Relaxed structures from a DFT study of NH2 adsorbed on bare wurtzite ZnO(10-10)

They can include metastable forms and reference structures, such as a clean host or a free molecule. Learned potentials proposed many of the starting structures, and made any amorphous part.

A slab (H2NO64Zn64, net moment 1 μB), relaxed in r2SCAN+rVV10 with the first 64 atoms held:
131
Lattice="12.9027 0 0 0 10.3924 0 0 0 26" pbc="T T F"
O 1.611 1.972 5
O 4.837 1.972 5
O 8.062 1.972 5
O 11.288 1.972 5
O 1.611 7.168 5
O 4.837 7.168 5
O 8.062 7.168 5
O 11.288 7.168 5
Zn 1.607 0.163 5.344
Zn 4.833 0.163 5.344
Zn 8.059 0.163 5.344
Zn 11.284 0.163 5.344
Zn 1.607 5.359 5.344
Zn 4.833 5.359 5.344
Zn 8.059 5.359 5.344
Zn 11.284 5.359 5.344
Zn 3.224 2.578 5.815
Zn 6.45 2.578 5.815
Zn 9.675 2.578 5.815
Zn 12.901 2.578 5.815
Zn 3.224 7.774 5.815
Zn 6.45 7.774 5.815
Zn 9.675 7.774 5.815
Zn 12.901 7.774 5.815
O 3.22 4.541 5.964
O 6.446 4.541 5.964
O 9.671 4.541 5.964
O 12.897 4.541 5.964
O 3.22 9.737 5.964
O 6.446 9.737 5.964
O 9.671 9.737 5.964
O 12.897 9.737 5.964
O 0.003 1.941 7.765
O 3.228 1.941 7.765
O 6.454 1.941 7.765
O 9.68 1.941 7.765
O 0.003 7.137 7.765
O 3.228 7.137 7.765
O 6.454 7.137 7.765
O 9.68 7.137 7.765
Zn -0.001 5.179 7.878
Zn 3.225 5.179 7.878
Zn 6.45 5.179 7.878
Zn 9.676 5.179 7.878
Zn -0.001 10.376 7.878
Zn 3.225 10.376 7.878
Zn 6.45 10.376 7.878
Zn 9.676 10.376 7.878
Zn 1.616 2.556 8.675
Zn 4.841 2.556 8.675
Zn 8.067 2.556 8.675
Zn 11.293 2.556 8.675
Zn 1.616 7.752 8.675
Zn 4.841 7.752 8.675
Zn 8.067 7.752 8.675
Zn 11.293 7.752 8.675
O 1.612 4.53 8.758
O 4.838 4.53 8.758
O 8.064 4.53 8.758
O 11.289 4.53 8.758
O 1.612 9.726 8.758
O 4.838 9.726 8.758
O 8.064 9.726 8.758
O 11.289 9.726 8.758
O 1.614 1.928 10.552
O 4.82 1.941 10.566
O 8.065 1.932 10.56
O 11.311 1.941 10.566
Zn 4.845 5.15 10.64
Zn 11.285 5.15 10.639
Zn 1.614 5.151 10.637
Zn 8.065 5.154 10.641
O 1.614 7.128 10.557
O 4.844 7.128 10.559
O 8.066 7.131 10.561
O 11.287 7.127 10.559
Zn 1.613 10.354 10.632
Zn 4.837 10.363 10.636
Zn 8.065 10.35 10.646
Zn 11.293 10.363 10.636
Zn 6.444 2.575 11.434
Zn 9.687 2.576 11.434
Zn -0.001 7.756 11.439
Zn 3.229 7.757 11.44
Zn 6.453 7.784 11.437
Zn 9.678 7.785 11.437
Zn 0.033 2.592 11.479
Zn 3.195 2.592 11.479
O 3.229 4.552 11.541
O 12.9 4.552 11.54
O 0.003 9.718 11.543
O 3.224 9.719 11.543
O 6.455 4.535 11.553
O 9.674 4.535 11.553
O 6.446 9.742 11.559
O 9.684 9.742 11.559
Zn 3.24 0.008 13.443
Zn 12.89 0.008 13.443
O 6.45 1.944 13.353
O 9.68 1.944 13.353
O 0.013 1.958 13.358
O 3.214 1.959 13.359
O 0.013 7.118 13.361
O 3.215 7.119 13.361
O 6.451 7.147 13.352
O 9.68 7.147 13.352
Zn 0.031 5.127 13.495
Zn 3.196 5.128 13.496
Zn 6.451 5.18 13.496
Zn 9.679 5.18 13.496
Zn 6.44 10.374 13.512
Zn 9.691 10.374 13.513
Zn 4.828 2.776 13.942
Zn 11.302 2.776 13.942
Zn 8.065 2.768 13.955
Zn 1.614 7.95 13.96
Zn 4.829 7.948 13.963
Zn 11.302 7.948 13.963
Zn 8.065 7.967 13.963
O 1.614 4.475 14.296
O 4.838 4.582 14.315
O 8.065 4.576 14.315
O 11.293 4.582 14.315
O 1.614 9.773 14.297
O 4.816 9.758 14.327
O 8.065 9.774 14.32
O 11.314 9.758 14.327
Zn 1.613 2.606 14.389
N 1.605 1.332 15.882
H 0.781 0.843 16.223
H 2.421 0.833 16.226
